Relaxed surfaces of Zr5Se2S4 (C2/m)

Miller indices refer to the conventional cell with roughly a = 6.4 Å, b = 11.1 Å, c = 6.5 Å, beta = 110.3°. A slab's termination, or an adsorbate's site, needn't be the most stable one. Unless it was free, the lattice is the bulk crystal's, which may come from another functional.

A (10-1) slab with H added as an adsorbate (1 H, 12 S, 6 Se and 15 Zr atoms), relaxed in r2SCAN with the first 21 atoms held:
34
Lattice="7.4306 0 0 0 11.322 0 0 0 20.4433" pbc="T T F"
Se 7.429 0 5.796
Se 3.778 0 5.983
S 0.068 3.792 6.274
S 3.69 3.783 6.271
S 0.068 7.53 6.274
S 3.69 7.539 6.271
Zr 1.879 1.961 6.619
Zr 5.59 2.054 6.621
Zr 1.894 5.661 6.586
Zr 5.59 9.268 6.621
Zr 1.879 9.361 6.619
Se 5.569 5.661 8.815
Zr 3.715 0 8.972
S 1.812 1.757 8.965
S 5.618 1.757 8.978
Zr 3.715 3.528 8.972
Zr 0 3.569 8.972
Zr 0 7.753 8.972
Zr 3.715 7.794 8.972
S 1.812 9.565 8.965
S 5.618 9.565 8.978
Se 1.872 5.657 9.191
Zr 1.836 1.962 11.332
Zr 5.589 1.959 11.335
Zr 1.88 9.272 11.315
Zr 5.586 9.349 11.328
S 7.427 3.738 11.649
Zr 5.509 5.454 11.562
S 3.781 7.538 11.646
S 7.383 7.535 11.61
S 3.694 3.696 11.679
Se 3.693 11.297 11.956
Se 0.015 11.286 12.161
H 5.695 5.729 13.406

A (10-1) slab with H added as an adsorbate (1 H, 12 S, 6 Se and 15 Zr atoms), relaxed in r2SCAN with the first 21 atoms held:
34
Lattice="7.4306 0 0 0 11.322 0 0 0 20.4433" pbc="T T F"
Se 7.429 0 5.796
Se 3.778 0 5.983
S 0.068 3.792 6.274
S 3.69 3.783 6.271
S 0.068 7.53 6.274
S 3.69 7.539 6.271
Zr 1.879 1.961 6.619
Zr 5.59 2.054 6.621
Zr 1.894 5.661 6.586
Zr 5.59 9.268 6.621
Zr 1.879 9.361 6.619
Se 5.569 5.661 8.815
Zr 3.715 0 8.972
S 1.812 1.757 8.965
S 5.618 1.757 8.978
Zr 3.715 3.528 8.972
Zr 0 3.569 8.972
Zr 0 7.753 8.972
Zr 3.715 7.794 8.972
S 1.812 9.565 8.965
S 5.618 9.565 8.978
Se 1.844 5.635 9.164
H 3.497 7.072 10.763
Zr 5.519 1.941 11.337
Zr 1.774 2.155 11.318
Zr 5.302 6.202 11.422
Zr 2.399 8.84 11.366
Zr 5.649 9.423 11.423
S 7.233 3.857 11.605
S 3.752 3.84 11.669
S 0.058 7.596 11.651
Se 3.554 0.012 11.814
Se 7.398 0.175 12.158
S 4.229 7.967 12.973

A (10-1) slab (12 S, 6 Se and 15 Zr atoms), relaxed in r2SCAN with the first 21 atoms held:
33
Lattice="7.4306 0 0 0 11.322 0 0 0 20.4433" pbc="T T F"
Se 7.429 0 5.796
Se 3.778 0 5.983
S 0.068 3.792 6.274
S 3.69 3.783 6.271
S 0.068 7.53 6.274
S 3.69 7.539 6.271
Zr 1.879 1.961 6.619
Zr 5.59 2.054 6.621
Zr 1.894 5.661 6.586
Zr 5.59 9.268 6.621
Zr 1.879 9.361 6.619
Se 5.569 5.661 8.815
Zr 3.715 0 8.972
S 1.812 1.757 8.965
S 5.618 1.757 8.978
Zr 3.715 3.528 8.972
Zr 0 3.569 8.972
Zr 0 7.753 8.972
Zr 3.715 7.794 8.972
S 1.812 9.565 8.965
S 5.618 9.565 8.978
Se 1.871 5.659 9.192
Zr 1.825 2.041 11.327
Zr 5.567 1.965 11.328
Zr 1.854 9.256 11.319
Zr 5.551 9.372 11.324
Zr 5.541 5.598 11.359
S 3.731 3.764 11.671
S 7.38 3.79 11.674
S 3.763 7.533 11.678
S 7.348 7.529 11.669
Se 3.656 11.319 11.961
Se 0.008 11.307 12.146

A (10-1) slab with N added as an adsorbate (1 N, 12 S, 6 Se and 15 Zr atoms), relaxed in r2SCAN with the first 21 atoms held:
34
Lattice="7.4306 0 0 0 11.322 0 0 0 20.4433" pbc="T T F"
Se 7.429 0 5.796
Se 3.778 0 5.983
S 0.068 3.792 6.274
S 3.69 3.783 6.271
S 0.068 7.53 6.274
S 3.69 7.539 6.271
Zr 1.879 1.961 6.619
Zr 5.59 2.054 6.621
Zr 1.894 5.661 6.586
Zr 5.59 9.268 6.621
Zr 1.879 9.361 6.619
Se 5.569 5.661 8.815
Zr 3.715 0 8.972
S 1.812 1.757 8.965
S 5.618 1.757 8.978
Zr 3.715 3.528 8.972
Zr 0 3.569 8.972
Zr 0 7.753 8.972
Zr 3.715 7.794 8.972
S 1.812 9.565 8.965
S 5.618 9.565 8.978
Se 1.859 5.658 9.198
N 0.111 3.317 11.229
Zr 1.834 2.075 11.307
Zr 5.586 9.307 11.334
Zr 1.809 9.368 11.34
Zr 5.666 2.235 11.367
Zr 5.467 5.916 11.393
S 3.674 3.841 11.645
S 3.659 7.623 11.659
S 7.428 7.558 11.664
Se 3.762 0.051 11.872
Se 7.424 0.035 12.138
S 6.909 4.043 12.702

A (10-1) slab with N added as an adsorbate (1 N, 12 S, 6 Se and 15 Zr atoms), relaxed in r2SCAN with the first 21 atoms held:
34
Lattice="7.4306 0 0 0 11.322 0 0 0 20.4433" pbc="T T F"
Se 7.429 0 5.796
Se 3.778 0 5.983
S 0.068 3.792 6.274
S 3.69 3.783 6.271
S 0.068 7.53 6.274
S 3.69 7.539 6.271
Zr 1.879 1.961 6.619
Zr 5.59 2.054 6.621
Zr 1.894 5.661 6.586
Zr 5.59 9.268 6.621
Zr 1.879 9.361 6.619
Se 5.569 5.661 8.815
Zr 3.715 0 8.972
S 1.812 1.757 8.965
S 5.618 1.757 8.978
Zr 3.715 3.528 8.972
Zr 0 3.569 8.972
Zr 0 7.753 8.972
Zr 3.715 7.794 8.972
S 1.812 9.565 8.965
S 5.618 9.565 8.978
Se 1.874 5.658 9.178
Zr 5.439 2.148 11.338
Zr 1.895 2.154 11.345
Zr 5.489 5.597 11.35
Zr 1.672 9.2 11.375
Zr 5.768 9.312 11.373
S 7.386 7.319 11.598
S 7.348 3.843 11.658
S 3.626 3.913 11.672
S 3.796 7.607 11.717
Se 3.647 11.313 11.826
N 0.041 10.214 12.207
Se 7.39 0.73 12.646

A (10-1) slab (12 S, 6 Se and 15 Zr atoms), relaxed in HSE06+D4 with the first 21 atoms held:
33
Lattice="7.4306 0 0 0 11.322 0 0 0 20.4433" pbc="T T F"
Se 7.429 0 5.796
Se 3.778 0 5.983
S 0.068 3.792 6.274
S 3.69 3.783 6.271
S 0.068 7.53 6.274
S 3.69 7.539 6.271
Zr 1.879 1.961 6.619
Zr 5.59 2.054 6.621
Zr 1.894 5.661 6.586
Zr 5.59 9.268 6.621
Zr 1.879 9.361 6.619
Se 5.569 5.661 8.815
Zr 3.715 0 8.972
S 1.812 1.757 8.965
S 5.618 1.757 8.978
Zr 3.715 3.528 8.972
Zr 0 3.569 8.972
Zr 0 7.753 8.972
Zr 3.715 7.794 8.972
S 1.812 9.565 8.965
S 5.618 9.565 8.978
Se 1.869 5.661 9.182
Zr 5.601 2.033 11.295
Zr 1.871 2.076 11.296
Zr 5.571 5.661 11.338
Zr 1.871 9.246 11.296
Zr 5.601 9.289 11.295
S 3.763 3.799 11.642
S 7.416 3.82 11.632
S 3.763 7.523 11.642
S 7.416 7.502 11.632
Se 3.707 0 11.863
Se 0.025 0 12.019

A (10-1) slab with N added as an adsorbate (1 N, 12 S, 6 Se and 15 Zr atoms), relaxed in HSE06+D4 with the first 21 atoms held:
34
Lattice="7.4306 0 0 0 11.322 0 0 0 20.4433" pbc="T T F"
Se 7.429 0 5.796
Se 3.778 0 5.983
S 0.068 3.792 6.274
S 3.69 3.783 6.271
S 0.068 7.53 6.274
S 3.69 7.539 6.271
Zr 1.879 1.961 6.619
Zr 5.59 2.054 6.621
Zr 1.894 5.661 6.586
Zr 5.59 9.268 6.621
Zr 1.879 9.361 6.619
Se 5.569 5.661 8.815
Zr 3.715 0 8.972
S 1.812 1.757 8.965
S 5.618 1.757 8.978
Zr 3.715 3.528 8.972
Zr 0 3.569 8.972
Zr 0 7.753 8.972
Zr 3.715 7.794 8.972
S 1.812 9.565 8.965
S 5.618 9.565 8.978
Se 1.856 5.662 9.19
N 0.134 3.318 11.206
Zr 1.856 2.089 11.278
Zr 5.683 2.262 11.333
Zr 5.615 9.285 11.315
Zr 1.778 9.367 11.318
Zr 5.461 5.981 11.364
S 3.69 3.856 11.61
S 0.02 7.542 11.623
S 3.651 7.659 11.626
Se 3.775 0.049 11.814
Se 7.416 0.041 12.046
S 6.913 4.077 12.626
